Relaxed point defects in SnTi2O6 (Pnnm)

Each is one defect in a periodic cell, named by the atoms that it adds and removes. Nearby atoms may have rearranged, and its site needn't be the most stable one. Unless it was free, the lattice is the bulk crystal's, which may come from another functional.

O in place of one Sn atom (O85Sn13Ti28, charge -5, atomic moments summing to 0.8 μB), loosely relaxed in r2SCAN:
126
Lattice="0 -9.3121 -3.0334 0 4.6561 -9.1002 13.9766 -4.6561 3.0334" pbc="T T T"
O 0.019 -4.62 -11.413
O 3.73 -3.778 -10.611
O 1.33 -5.875 -10.262
O 10.631 -7.839 -9.157
O 7.944 -6.039 -9.111
Ti 4.604 -4.664 -9.1
O 6.024 -3.273 -9.108
O 1.474 -3.177 -9.131
O 3.267 -1.403 -9.084
Sn 0.002 0.018 -9.106
O 1.54 1.375 -9.13
O 3.454 -6.177 -9.008
Ti 2.334 -6.953 -7.655
Ti 11.521 -6.918 -7.681
O 0.957 -5.592 -7.677
Ti 2.365 -2.351 -7.663
Ti 2.459 2.265 -7.658
O 8.436 -8.453 -7.599
Sn 6.991 -6.975 -7.583
O 5.58 -5.476 -7.559
O 10.137 -5.499 -7.581
O 8.425 -3.774 -7.584
O 3.741 -3.743 -7.616
Sn 6.989 -2.334 -7.579
Ti 11.638 -2.288 -7.572
O 0.945 -0.969 -7.588
O 5.559 -0.887 -7.577
O 3.835 0.835 -7.565
O 8.433 0.842 -7.595
Sn 6.986 2.315 -7.585
O 12.552 -8.173 -7.238
Sn 13.969 -9.304 -6.363
O 1.488 -7.856 -6.084
O 6.025 -7.93 -6.073
O 7.949 -6.053 -6.054
O 3.28 -6.045 -6.106
Ti 4.628 -4.694 -6.052
Ti 9.344 -4.643 -6.065
O 6.017 -3.253 -6.06
O 10.676 -3.286 -6.054
O 1.482 -3.202 -6.095
O 12.379 -1.559 -6.097
O 3.252 -1.421 -6.068
O 7.983 -1.389 -6.067
Ti 4.617 -0.028 -6.064
Ti 9.379 -0.004 -6.056
O 6.028 1.384 -6.059
Ti 9.351 -9.263 -6.036
O 10.509 -7.767 -5.952
O 12.401 -5.953 -6.001
Sn 0.015 -0.024 -6.03
O 1.591 1.285 -5.97
O 10.23 -10.201 -4.572
O 3.757 -8.416 -4.578
O 13.022 -8.345 -4.65
Ti 2.352 -6.994 -4.582
Ti 11.641 -6.981 -4.628
O 0.946 -5.602 -4.622
O 5.534 -5.513 -4.571
O 3.761 -3.736 -4.566
Ti 2.358 -2.322 -4.571
Sn 6.998 -2.321 -4.554
Ti 11.634 -2.305 -4.628
O 5.554 -0.871 -4.551
O 8.389 -8.484 -4.517
Sn 6.975 -6.988 -4.545
O 10.201 -5.538 -4.512
O 8.432 -3.785 -4.533
O 13.07 -3.665 -4.52
O 0.93 -0.994 -4.489
O 10.244 -0.873 -4.539
O 3.781 0.877 -4.523
O 12.468 -10.719 -3.095
Ti 4.629 -9.343 -3.055
Sn 13.969 -9.299 -3.135
O 1.616 -7.74 -3.1
Sn -0.001 -4.665 -3.079
O 1.52 -3.268 -3.077
O 3.296 -1.451 -3.078
Ti 4.598 0.009 -3.062
O 7.971 -10.719 -3.027
Ti 9.393 -9.338 -3.022
O 5.986 -7.911 -3.034
O 10.721 -7.896 -3.03
O 12.491 -6.102 -3.038
O 3.31 -6.013 -3.046
O 7.944 -6.041 -3.036
Ti 9.387 -4.658 -3.049
Ti 4.579 -4.593 -3.017
O 6.036 -3.262 -3.033
O 10.708 -3.252 -3.012
O 12.501 -1.476 -3.044
O 7.958 -1.383 -3.031
Sn 0.002 -0.001 -2.899
Ti 11.676 -11.718 -1.558
O 13.03 -8.348 -1.57
Ti 2.355 -7.004 -1.642
Ti 11.635 -2.335 -1.565
O 1.049 -1.033 -1.586
O 5.545 -10.168 -1.543
O 10.193 -10.186 -1.531
O 8.427 -8.438 -1.534
Sn 6.985 -6.983 -1.525
Ti 11.589 -7.001 -1.549
O 0.925 -5.634 -1.538
O 10.229 -5.575 -1.518
O 5.544 -5.527 -1.515
O 3.793 -3.771 -1.518
O 8.436 -3.805 -1.506
O 13.03 -3.717 -1.478
Ti 2.293 -2.254 -1.536
Sn 6.998 -2.326 -1.514
O 5.549 -0.859 -1.51
O 12.453 -10.702 -0.039
Ti 9.362 -9.286 -0.029
O 10.71 -7.91 -0.046
O 7.963 -6.052 -0.004
O 12.49 -6.115 -0.008
Ti 4.624 -4.692 -0.023
Ti 9.351 -4.634 -0.008
O 6.029 -3.276 -0.003
O 10.676 -3.219 -0.047
O 3.331 -1.463 -0.04
O 12.919 -3.631 1.441
O 13.033 -8.352 1.485
O 10.228 -5.558 1.508

Ti in place of one O atom (O83Sn14Ti29, charge +2), loosely relaxed in r2SCAN:
126
Lattice="0 -9.3121 -3.0334 0 4.6561 -9.1002 13.9766 -4.6561 3.0334" pbc="T T T"
O 0.983 -5.599 -10.609
O 10.745 -7.947 -9.105
O 3.28 -6.093 -9.127
O 7.943 -6.044 -9.122
O 1.47 -3.187 -9.116
O 3.251 -1.417 -9.107
Ti 4.544 0.025 -9.084
O 1.428 1.46 -9.094
Ti 4.629 -4.56 -9.032
O 5.942 -3.216 -9.014
O 8.457 -8.457 -7.579
O 12.991 -8.389 -7.576
Sn 7.019 -6.957 -7.583
Ti 11.559 -7.007 -7.622
Ti 2.419 -6.884 -7.564
O 0.981 -5.589 -7.576
O 10.215 -5.595 -7.606
O 5.519 -5.482 -7.579
O 8.444 -3.809 -7.585
O 3.701 -3.75 -7.607
Ti 11.574 -2.367 -7.55
Ti 2.296 -2.333 -7.575
Sn 7.02 -2.302 -7.581
O 0.962 -0.937 -7.6
O 10.231 -0.941 -7.581
O 5.528 -0.82 -7.58
O 8.459 0.811 -7.582
O 3.694 0.901 -7.567
Sn 7.006 2.245 -7.574
Ti 2.277 2.257 -7.506
O 5.951 -7.884 -6.153
Ti 9.325 -9.305 -6.06
Sn 13.971 -9.313 -6.067
O 1.499 -7.843 -6.054
O 3.26 -6.065 -6.062
O 12.5 -6.134 -6.085
Sn 13.942 -4.656 -6.075
Ti 4.632 -4.6 -6.066
O 10.734 -3.257 -6.081
O 1.463 -3.171 -6.079
O 5.999 -3.231 -6.072
O 12.5 -1.471 -6.078
O 3.25 -1.408 -6.086
O 7.952 -1.372 -6.059
Ti 4.64 0.001 -6.1
Ti 9.392 -0.046 -6.058
O 5.964 1.445 -6.058
O 10.691 -7.892 -6.039
O 7.936 -6.06 -6.014
Ti 9.333 -4.654 -6.042
Sn 13.969 -0.012 -6.048
O 1.451 1.459 -6.038
O 10.344 -10.289 -4.654
O 13.019 -8.358 -4.563
Ti 2.323 -6.973 -4.553
Ti 11.632 -6.961 -4.607
O 0.958 -5.603 -4.559
O 10.256 -5.567 -4.562
O 8.482 -3.757 -4.586
O 3.681 -3.702 -4.577
O 12.999 -3.726 -4.552
Ti 2.423 -2.23 -4.565
O 0.984 -0.936 -4.559
O 5.507 -0.841 -4.557
O 3.763 -8.39 -4.53
Sn 6.824 -6.871 -4.519
O 5.444 -5.396 -4.538
Sn 6.988 -2.318 -4.55
Ti 11.616 -2.323 -4.536
O 10.229 -0.934 -4.532
O 3.708 0.902 -4.539
O 8.516 -8.651 -4.392
O 1.442 -3.193 -3.053
Ti 4.612 0.101 -3.116
O 8.054 -10.819 -3.029
O 12.463 -10.74 -3.025
Ti 9.863 -9.486 -3.03
Ti 4.285 -9.42 -3.031
Sn 13.962 -9.294 -3.036
Ti 7.136 -9.047 -3.024
O 1.489 -7.86 -3.033
O 10.813 -7.938 -3.035
O 12.508 -6.121 -3.034
O 3.237 -6.044 -3.031
O 7.969 -5.868 -3.041
Ti 9.379 -4.719 -3.038
Sn 13.963 -4.672 -3.041
Ti 4.48 -4.549 -3.028
O 5.937 -3.19 -3.038
O 10.769 -3.246 -3.042
O 12.555 -1.505 -3.049
O 3.266 -1.423 -3
O 7.933 -1.39 -3.015
Sn 0.047 -0.009 -3.028
O 5.752 -9.943 -1.719
O 8.522 -8.651 -1.684
Sn 6.815 -6.853 -1.553
Ti 2.25 -2.389 -1.578
Ti 11.635 -2.428 -1.563
Ti 11.671 -11.715 -1.533
O 3.756 -8.39 -1.53
O 13.013 -8.363 -1.509
Ti 2.352 -6.936 -1.509
Ti 11.667 -6.934 -1.467
O 0.969 -5.589 -1.52
O 10.269 -5.568 -1.516
O 5.446 -5.38 -1.527
O 8.494 -3.79 -1.485
O 3.658 -3.723 -1.49
O 13.049 -3.726 -1.5
Sn 6.992 -2.407 -1.523
O 0.977 -0.942 -1.496
O 10.344 -10.293 -1.406
O 5.754 -0.635 -1.291
O 7.947 -6.074 -0.053
O 12.53 -10.827 0.026
Ti 9.355 -9.304 0.004
Sn 13.947 -9.333 -0.008
O 10.7 -7.884 -0.023
O 12.528 -6.116 0.006
Ti 9.355 -4.68 -0.013
O 10.752 -3.261 0.01
O 5.966 -3.237 0.008
O 3.216 -1.496 0.009
O 12.991 -8.38 1.5
O 13.059 -3.72 1.513

Ti in place of one O atom (O83Sn14Ti29, charge +4), loosely relaxed in r2SCAN:
126
Lattice="0 -9.3121 -3.0334 0 4.6561 -9.1002 13.9766 -4.6561 3.0334" pbc="T T T"
O 5.505 -5.534 -10.613
Ti 2.583 -2.17 -10.453
O 10.721 -7.875 -9.102
O 3.251 -6.134 -9.092
O 7.931 -6.006 -9.084
O 5.976 -3.276 -9.12
O 1.503 -3.186 -9.136
O 1.536 1.306 -9.133
Ti 4.603 -4.694 -9.038
O 3.241 -1.348 -9.016
O 13.102 -8.185 -7.681
Ti 2.308 -6.984 -7.652
O 8.46 -8.442 -7.585
Sn 6.996 -6.983 -7.578
O 0.932 -5.627 -7.632
O 10.169 -5.567 -7.579
O 5.497 -5.516 -7.591
O 8.451 -3.762 -7.59
O 3.732 -3.744 -7.596
Sn 6.981 -2.337 -7.6
O 0.901 -1.018 -7.56
O 5.515 -0.875 -7.575
O 3.783 0.916 -7.586
Ti 2.337 2.134 -7.561
O 1.038 3.632 -7.571
Ti 11.33 -6.987 -7.476
O 13.041 -3.667 -7.519
Ti 2.246 -2.413 -7.501
Ti 11.629 -2.222 -7.504
Sn 13.966 -9.299 -6.183
O 3.243 -6.006 -6.157
Ti 9.346 -9.386 -6.101
O 5.99 -7.922 -6.054
O 12.414 -6.121 -6.06
O 7.919 -5.996 -6.079
Sn 13.934 -4.752 -6.073
Ti 4.646 -4.545 -6.069
O 6.027 -3.263 -6.062
O 10.716 -3.262 -6.067
O 12.435 -1.453 -6.055
O 3.219 -1.427 -6.09
O 7.932 -1.368 -6.082
Ti 4.654 0.029 -6.058
Ti 9.354 -0.023 -6.066
O 1.463 1.381 -6.069
O 6.019 1.383 -6.067
O 10.701 -7.935 -6.041
O 1.503 -7.823 -6.027
Ti 9.352 -4.622 -6.017
O 1.475 -3.29 -6.031
Ti 2.559 -6.832 -4.721
O 10.201 -10.237 -4.557
O 8.447 -8.432 -4.561
O 13.039 -8.368 -4.602
Sn 7.012 -6.949 -4.564
O 5.464 -5.551 -4.559
O 3.748 -3.749 -4.557
Sn 7.005 -2.31 -4.551
Ti 11.684 -2.319 -4.642
Ti 2.423 -2.199 -4.562
O 5.505 -0.869 -4.55
O 3.653 -8.418 -4.495
Ti 11.649 -7.001 -4.49
O 10.198 -5.58 -4.548
O 8.46 -3.769 -4.536
O 13.042 -3.714 -4.549
O 0.96 -0.949 -4.502
O 10.209 -0.925 -4.548
O 3.721 0.885 -4.544
O 0.799 -5.806 -4.402
Sn 13.918 -9.396 -3.059
Ti 9.324 -9.282 -3.112
O 6.027 -7.923 -3.054
Ti 4.661 -4.629 -3.076
O 1.554 -3.222 -3.052
O 12.502 -1.427 -3.061
Ti 4.617 0.028 -3.075
O 12.413 -10.763 -3.036
O 7.913 -10.658 -3.04
Ti 4.821 -9.349 -3.029
Sn 1.739 -9.195 -3.025
O 10.723 -7.912 -3.02
O 3.159 -6.097 -3.036
O 12.454 -6.112 -3.036
O 7.924 -6.009 -3.028
Ti 9.394 -4.667 -3.044
Sn 13.91 -4.695 -2.99
O 6.025 -3.288 -3.041
O 10.745 -3.27 -3.008
O 3.298 -1.454 -3.043
O 7.919 -1.369 -3.027
O 0.804 -5.816 -1.682
Ti 11.344 -11.628 -1.649
O 3.639 -8.422 -1.598
O 13.027 -8.317 -1.598
Ti 2.419 -2.468 -1.568
Ti 11.623 -2.336 -1.61
Sn 7.033 -11.627 -1.498
O 10.155 -10.233 -1.526
O 8.443 -8.421 -1.52
Sn 6.983 -6.977 -1.522
Ti 11.514 -7 -1.463
O 5.471 -5.56 -1.522
O 10.208 -5.591 -1.503
O 3.789 -3.757 -1.512
O 8.457 -3.791 -1.508
O 13.043 -3.691 -1.452
Sn 7.01 -2.344 -1.518
O 1.063 -1.01 -1.533
O 5.503 -0.885 -1.518
O 13.105 -12.841 -1.419
Ti 13.74 -11.9 -0.001
O 12.437 -10.628 -0.003
Ti 9.292 -9.23 -0.008
Sn 13.937 -9.048 -0.015
O 10.74 -7.923 -0.012
O 12.514 -6.104 0.026
O 7.912 -6.018 -0.003
Ti 9.292 -4.675 -0.013
Ti 4.73 -4.642 0.014
O 6.044 -3.271 0.016
O 10.707 -3.272 -0.042
O 3.18 -1.364 0.006
Sn 13.972 -4.649 0.115
O 10.212 -5.563 1.511
O 8.474 -3.773 1.514

Ti in place of one O atom (O83Sn14Ti29, charge +6), loosely relaxed in r2SCAN:
126
Lattice="0 -9.3121 -3.0334 0 4.6561 -9.1002 13.9766 -4.6561 3.0334" pbc="T T T"
O 1.054 -5.635 -10.553
Ti 2.459 -2.449 -10.313
O 3.295 -6.067 -9.15
O 10.834 -7.897 -9.108
O 7.943 -5.992 -9.107
Ti 4.72 -4.659 -9.052
O 6.061 -3.286 -9.099
O 3.246 -1.385 -9.058
Sn 0.012 -0.045 -9.113
Ti 4.725 -0.026 -9.078
O 1.488 1.465 -9.137
Sn 0.011 4.075 -9.115
O 1.508 -3.25 -9.026
O 13.325 -8.277 -7.783
Ti 2.429 -6.926 -7.756
O 8.534 -8.397 -7.604
Sn 7.033 -6.973 -7.585
O 0.971 -5.635 -7.587
O 10.198 -5.581 -7.586
O 5.526 -5.527 -7.56
O 8.487 -3.754 -7.593
O 3.785 -3.726 -7.574
Ti 11.438 -2.353 -7.611
Sn 7.007 -2.321 -7.582
O 0.977 -0.971 -7.587
O 5.527 -0.879 -7.598
O 3.798 0.903 -7.607
Ti 2.468 2.236 -7.648
Ti 11.404 -6.929 -7.511
O 13.023 -3.609 -7.486
Ti 2.394 -2.31 -7.411
Ti 9.412 -9.345 -6.087
Sn 13.974 -9.331 -6.071
O 1.511 -7.902 -6.146
O 6.078 -7.94 -6.08
O 10.791 -7.929 -6.081
O 12.513 -6.143 -6.1
O 3.239 -6.027 -6.111
O 7.924 -5.992 -6.058
Sn 0.023 -4.701 -6.056
Ti 4.638 -4.576 -6.056
O 10.696 -3.28 -6.072
O 12.303 -1.474 -6.05
O 7.978 -1.325 -6.11
Sn 0.023 0.022 -6.076
Ti 9.392 0.014 -6.05
O 1.538 1.434 -6.1
O 6.064 1.387 -6.075
Ti 9.32 -4.669 -5.997
O 6.064 -3.273 -6.033
O 1.532 -3.247 -6.019
O 3.282 -1.402 -6.041
Ti 4.684 0.063 -6.024
Ti 2.449 -7.103 -4.859
O 3.814 -8.354 -4.573
O 8.501 -8.401 -4.565
O 13.051 -8.369 -4.555
Sn 6.99 -6.97 -4.553
O 10.231 -5.575 -4.556
O 13.037 -3.694 -4.57
Sn 7.083 -2.251 -4.582
O 0.974 -0.959 -4.558
O 5.556 -0.857 -4.564
O 3.794 0.935 -4.562
O 10.258 -10.206 -4.541
Ti 11.682 -6.971 -4.513
O 5.438 -5.577 -4.49
O 3.766 -3.761 -4.501
O 8.491 -3.755 -4.534
Ti 11.521 -2.462 -4.528
Ti 2.417 -2.245 -4.505
O 10.207 -0.945 -4.547
O 0.87 -5.711 -4.412
Ti 9.357 -9.239 -3.105
O 12.497 -6.063 -3.056
Ti 4.84 -4.454 -3.056
O 12.491 -1.433 -3.079
O 12.514 -10.794 -3.001
O 7.98 -10.632 -3.005
Ti 4.703 -9.303 -3.012
O 6.069 -7.961 -3.04
O 10.757 -7.868 -3.032
O 1.844 -7.617 -3.036
Ti 0.045 -7.062 -3.036
O 7.931 -5.997 -3.036
Ti 9.357 -4.692 -3.015
O 10.753 -3.256 -2.989
O 1.578 -3.161 -3.032
O 6.134 -3.209 -3.039
O 3.325 -1.404 -3.036
O 7.972 -1.322 -3.032
Ti 4.719 0.028 -3.042
O 0.873 -5.706 -1.656
Ti 11.385 -11.59 -1.605
O 13.041 -8.267 -1.613
O 5.439 -5.582 -1.582
O 3.765 -3.794 -1.57
O 1.071 -0.965 -1.601
Sn 7.018 -11.629 -1.528
O 5.529 -10.183 -1.522
O 10.213 -10.216 -1.515
O 3.812 -8.354 -1.503
O 8.488 -8.391 -1.519
Sn 6.985 -6.969 -1.526
Ti 11.571 -6.921 -1.53
O 10.222 -5.565 -1.513
O 8.486 -3.756 -1.519
O 13.058 -3.677 -1.508
Ti 2.564 -2.336 -1.522
Sn 7.073 -2.254 -1.488
Ti 11.671 -2.289 -1.541
O 5.537 -0.865 -1.515
O 13.32 -12.935 -1.324
O 12.538 -10.605 0.004
Ti 9.259 -9.242 -0.016
Sn 13.929 -8.916 0.006
O 10.761 -7.916 -0.039
O 12.501 -6.096 0.042
O 7.912 -5.986 -0.014
Sn 13.968 -4.671 -0.007
Ti 9.292 -4.64 0.001
O 6.067 -3.286 -0.033
O 10.768 -3.258 -0.009
O 3.294 -1.42 -0.007
O 10.2 -5.578 1.487
O 8.52 -3.733 1.52

Ti in place of one O atom (O83Sn14Ti29, charge +3, atomic moments summing to 0.9 μB), loosely relaxed in r2SCAN:
126
Lattice="0 -9.3121 -3.0334 0 4.6561 -9.1002 13.9766 -4.6561 3.0334" pbc="T T T"
O 0.978 -5.602 -10.61
O 10.731 -7.932 -9.106
O 3.291 -6.086 -9.131
O 7.939 -6.057 -9.122
Ti 9.35 -4.667 -9.055
Sn -0.001 -4.648 -9.104
O 1.473 -3.187 -9.109
O 5.997 -3.221 -9.096
O 3.248 -1.417 -9.111
Ti 4.543 0.015 -9.091
O 1.434 1.455 -9.094
Ti 4.631 -4.57 -9.033
O 8.445 -8.459 -7.583
O 12.989 -8.381 -7.58
Sn 7.006 -6.96 -7.569
Ti 11.565 -7.022 -7.622
Ti 2.415 -6.878 -7.561
O 0.98 -5.585 -7.58
O 10.212 -5.581 -7.611
O 5.531 -5.482 -7.583
O 8.439 -3.809 -7.58
O 3.734 -3.736 -7.615
Ti 11.575 -2.374 -7.562
Ti 2.296 -2.326 -7.577
Sn 7.006 -2.313 -7.593
O 0.962 -0.935 -7.596
O 10.241 -0.935 -7.581
O 5.528 -0.836 -7.581
O 8.462 0.8 -7.582
O 3.706 0.897 -7.573
Sn 6.995 2.205 -7.556
Ti 2.278 2.258 -7.507
Ti 9.313 -9.306 -6.09
O 6 -7.885 -6.074
O 1.499 -7.84 -6.065
O 3.259 -6.056 -6.064
O 12.496 -6.125 -6.09
Sn 13.946 -4.655 -6.075
Ti 4.636 -4.612 -6.055
O 1.477 -3.177 -6.08
O 6.005 -3.242 -6.075
O 10.731 -3.246 -6.074
O 12.495 -1.464 -6.074
O 3.253 -1.406 -6.078
O 7.957 -1.386 -6.067
Ti 9.383 -0.056 -6.07
Ti 4.639 -0.013 -6.103
Sn 13.969 -0.012 -6.053
O 10.676 -7.881 -6.035
O 7.959 -6.063 -6.013
Ti 9.339 -4.64 -6.027
O 5.962 1.431 -6.037
O 1.462 1.457 -6.034
O 10.315 -10.25 -4.627
O 13.014 -8.354 -4.562
Ti 2.316 -6.973 -4.554
Ti 11.644 -6.953 -4.613
O 0.952 -5.606 -4.56
O 10.268 -5.545 -4.557
O 8.483 -3.759 -4.57
O 3.697 -3.711 -4.576
Sn 6.987 -2.317 -4.55
Ti 2.422 -2.238 -4.562
O 0.984 -0.938 -4.554
O 3.76 -8.391 -4.543
Sn 6.896 -6.867 -4.486
O 5.463 -5.441 -4.536
O 13 -3.718 -4.548
Ti 11.636 -2.313 -4.542
O 10.222 -0.921 -4.518
O 5.52 -0.838 -4.549
O 3.732 0.917 -4.528
O 8.418 -8.621 -4.397
O 1.447 -3.201 -3.06
O 5.94 -3.213 -3.052
Ti 4.612 0.091 -3.119
O 8.05 -10.844 -3.028
O 12.471 -10.734 -3.023
Ti 4.255 -9.402 -3.034
Ti 9.818 -9.423 -3.033
Sn 13.97 -9.287 -3.038
Ti 7.084 -9.144 -3.018
O 1.489 -7.866 -3.037
O 10.785 -7.901 -3.037
O 3.229 -6.051 -3.034
O 12.512 -6.118 -3.033
O 8.008 -5.893 -3.04
Ti 9.43 -4.674 -3.031
Sn 13.966 -4.669 -3.034
Ti 4.497 -4.58 -3.029
O 10.765 -3.22 -3.031
O 12.543 -1.481 -3.043
O 3.277 -1.421 -2.997
O 7.933 -1.396 -3.006
Sn 0.042 0.001 -3.03
O 5.734 -9.964 -1.721
O 8.408 -8.616 -1.68
Sn 6.888 -6.839 -1.578
Ti 2.249 -2.396 -1.581
Ti 11.656 -11.701 -1.533
O 3.755 -8.393 -1.524
O 13.01 -8.363 -1.514
Ti 2.348 -6.936 -1.513
Ti 11.68 -6.932 -1.468
O 0.959 -5.597 -1.523
O 10.283 -5.556 -1.521
O 5.461 -5.424 -1.537
O 8.495 -3.808 -1.496
O 3.673 -3.732 -1.495
O 13.04 -3.714 -1.502
Sn 6.987 -2.45 -1.54
Ti 11.646 -2.39 -1.544
O 0.97 -0.946 -1.503
O 10.303 -10.257 -1.435
O 5.743 -0.644 -1.286
O 12.506 -10.814 0.018
Sn 13.943 -9.334 -0.01
O 10.688 -7.882 -0.026
O 7.968 -6.08 -0.048
O 12.525 -6.114 0.009
Ti 9.377 -4.682 -0.012
O 5.976 -3.258 0.005
O 10.743 -3.252 0.005
O 3.205 -1.497 0.003
O 12.989 -8.377 1.5
O 13.045 -3.712 1.513

Sn in place of one O atom (O83Sn15Ti28, charge +2), loosely relaxed in r2SCAN:
126
Lattice="0 -9.3121 -3.0334 0 4.6561 -9.1002 13.9766 -4.6561 3.0334" pbc="T T T"
O 0.953 -5.624 -10.635
O 10.756 -7.916 -9.106
O 3.21 -6.102 -9.141
O 7.915 -6.025 -9.116
Sn 0.017 -4.661 -9.118
O 1.505 -3.227 -9.136
O 3.189 -1.399 -9.091
O 1.415 1.428 -9.11
Ti 4.431 -4.639 -8.953
O 5.955 -3.441 -8.973
Ti 4.473 0.031 -9.047
O 8.464 -8.431 -7.591
O 13.019 -8.376 -7.591
Sn 6.976 -6.969 -7.588
Ti 11.571 -7.039 -7.581
O 0.983 -5.605 -7.593
O 5.422 -5.598 -7.559
O 10.222 -5.617 -7.595
O 3.674 -3.766 -7.55
O 8.458 -3.812 -7.605
Ti 11.617 -2.399 -7.566
Ti 2.294 -2.326 -7.566
Sn 6.971 -2.345 -7.625
O 0.927 -0.971 -7.594
O 5.476 -0.874 -7.621
O 3.69 0.931 -7.555
Ti 2.364 -6.979 -7.533
O 10.325 -0.892 -7.535
Ti 2.234 2.242 -7.526
O 5.997 -7.987 -6.13
O 1.466 -7.874 -6.077
O 10.74 -7.927 -6.076
O 12.513 -6.163 -6.092
O 3.225 -6.1 -6.061
Sn 0.004 -4.653 -6.079
Ti 9.273 -4.69 -6.117
Sn 13.932 -4.69 -6.082
O 6.042 -3.318 -6.078
O 1.448 -3.182 -6.076
O 10.747 -3.245 -6.11
O 12.526 -1.481 -6.082
O 3.218 -1.405 -6.1
O 7.918 -1.371 -6.083
Ti 4.648 0.002 -6.069
O 1.421 1.431 -6.055
O 6.015 1.387 -6.101
Ti 9.334 -9.306 -6.05
O 7.892 -6.062 -6.023
Ti 4.699 -4.723 -5.99
Ti 9.321 -0.017 -6.022
O 10.337 -5.55 -4.652
O 10.271 -10.264 -4.594
O 8.53 -8.494 -4.557
O 3.735 -8.387 -4.564
O 13.038 -8.368 -4.572
Ti 2.33 -6.969 -4.551
Ti 11.642 -7.028 -4.577
O 0.943 -5.63 -4.568
O 3.711 -3.701 -4.599
O 8.562 -3.729 -4.618
O 12.985 -3.727 -4.572
Sn 7.007 -2.378 -4.558
Ti 11.597 -2.31 -4.599
Ti 2.374 -2.222 -4.59
O 0.936 -0.944 -4.573
O 5.485 -0.92 -4.577
O 10.24 -0.931 -4.572
O 3.726 0.898 -4.585
Sn 6.922 -7.114 -4.48
O 5.452 -5.531 -4.489
O 8.133 -5.907 -3.288
Ti 9.595 -4.681 -3.183
O 12.527 -10.765 -3.051
O 7.989 -10.707 -3.057
Ti 4.301 -9.468 -3.128
Ti 9.521 -9.403 -3.057
O 10.748 -7.927 -3.058
O 3.173 -6.019 -3.059
Sn 13.917 -4.676 -3.056
O 1.434 -3.223 -3.078
O 12.536 -1.459 -3.057
O 7.93 -1.373 -3.059
Ti 4.619 0.011 -3.087
O 1.501 -7.887 -3.033
O 12.478 -6.136 -3.045
Ti 4.393 -4.508 -3.039
O 6.043 -3.334 -3.014
O 10.771 -3.208 -3.04
O 3.187 -1.416 -3.047
Sn 6.569 -8.172 -1.824
O 5.659 -10.051 -1.682
O 8.534 -8.568 -1.552
O 3.826 -8.369 -1.576
Ti 2.202 -2.378 -1.595
Ti 11.645 -11.658 -1.473
O 10.296 -10.269 -1.517
O 13.001 -8.378 -1.53
Ti 2.356 -6.96 -1.52
Ti 11.611 -6.997 -1.502
O 0.955 -5.622 -1.532
Sn 7.217 -5.55 -1.545
O 10.249 -5.552 -1.53
O 5.235 -5.454 -1.523
O 8.348 -3.869 -1.523
O 3.647 -3.652 -1.509
O 13.007 -3.715 -1.529
Ti 11.695 -2.287 -1.543
Sn 6.96 -2.25 -1.528
O 0.928 -0.949 -1.531
O 5.459 -0.853 -1.512
O 12.509 -10.793 0.002
Ti 9.391 -9.346 -0.007
Sn 13.952 -9.344 -0.022
O 10.719 -7.908 -0.007
O 12.495 -6.125 -0.032
Sn 13.949 -4.661 -0.014
O 6.046 -3.33 -0.032
O 10.773 -3.216 -0.022
O 3.141 -1.47 -0.002
Ti 9.601 -4.656 0.115
O 8.109 -5.981 0.179
O 13.016 -8.382 1.49
O 8.553 -3.761 1.537
O 13.027 -3.706 1.505
Sn 7.04 -2.386 1.483
Sn 13.963 -4.655 3.028
